Relaxed structures: P42/mnm IrO2(100) on P63/mmc Hf(0001)

5 cells of IrO2(100) on 8 of Hf(0001), with [001] along [11-20]; the film is strained by +0.8% and −1.3% in the plane and +0.8% along its normal. The learned potential PET-MAD placed the film on the substrate, for up to three pairs of terminations. DFT then relaxed up to 6 Å on each side of the interface, with the rest of the substrate held and the rest of the film rigid, and the same atoms of each slab alone.

The strained slab of P42/mnm IrO2(100) alone (30 Ir and 60 O atoms), relaxed in r2SCAN+rVV10:
90
Lattice="3.1827 0 0 0 22.0506 0 0 0 26.88" pbc="T T F"
O 1.59 4.401 6.918
O 1.589 8.811 6.918
O 1.59 13.221 6.918
O 1.589 17.632 6.918
O 1.589 22.042 6.918
Ir 3.181 3.683 7.808
Ir 3.181 8.093 7.808
Ir 3.181 12.504 7.808
Ir 3.181 16.914 7.808
Ir 3.181 21.324 7.808
O 1.589 2.752 8.609
O 1.589 7.163 8.609
O 1.59 11.573 8.609
O 1.589 15.983 8.609
O 1.589 20.393 8.609
O 3.181 0.522 9.272
O 3.181 4.932 9.272
O 3.181 9.342 9.272
O 3.182 13.753 9.272
O 3.181 18.163 9.272
Ir 1.59 1.45 10.05
Ir 1.59 5.86 10.05
Ir 1.59 10.27 10.05
Ir 1.59 14.68 10.05
Ir 1.59 19.09 10.05
O 3.181 2.323 10.884
O 3.181 6.733 10.884
O 3.181 11.143 10.884
O 3.182 15.553 10.884
O 3.181 19.963 10.884
O 1.59 0.114 11.49
O 1.59 4.525 11.49
O 1.59 8.935 11.49
O 1.59 13.345 11.49
O 1.59 17.755 11.49
Ir 3.181 3.652 12.316
Ir 3.181 8.062 12.316
Ir 3.181 12.472 12.316
Ir 3.181 16.882 12.316
Ir 3.181 21.292 12.316
O 1.59 2.767 13.129
O 1.59 7.177 13.129
O 1.59 11.587 13.129
O 1.59 15.997 13.129
O 1.59 20.407 13.129
O 3.182 0.564 13.755
O 3.182 4.974 13.755
O 3.182 9.384 13.755
O 3.182 13.795 13.755
O 3.182 18.205 13.755
Ir 1.59 1.453 14.57
Ir 1.59 5.863 14.57
Ir 1.59 10.274 14.57
Ir 1.59 14.684 14.57
Ir 1.59 19.094 14.57
O 3.181 2.331 15.406
O 3.181 6.741 15.406
O 3.181 11.151 15.406
O 3.181 15.561 15.406
O 3.181 19.971 15.406
O 1.589 0.125 16.003
O 1.589 4.535 16.003
O 1.589 8.945 16.003
O 1.589 13.355 16.003
O 1.589 17.765 16.003
Ir 3.18 3.655 16.843
Ir 3.18 8.065 16.843
Ir 3.18 12.475 16.843
Ir 3.18 16.886 16.843
Ir 3.18 21.296 16.843
O 1.589 2.76 17.662
O 1.589 7.17 17.662
O 1.589 11.58 17.662
O 1.589 15.991 17.662
O 1.589 20.401 17.662
O 3.177 0.56 18.271
O 3.177 4.97 18.271
O 3.177 9.38 18.271
O 3.177 13.79 18.271
O 3.177 18.2 18.271
Ir 1.585 1.491 19.096
Ir 1.585 5.901 19.096
Ir 1.585 10.311 19.096
Ir 1.585 14.721 19.096
Ir 1.585 19.131 19.096
O 3.178 2.055 20.074
O 3.178 6.466 20.074
O 3.178 10.876 20.074
O 3.178 15.286 20.074
O 3.178 19.696 20.074
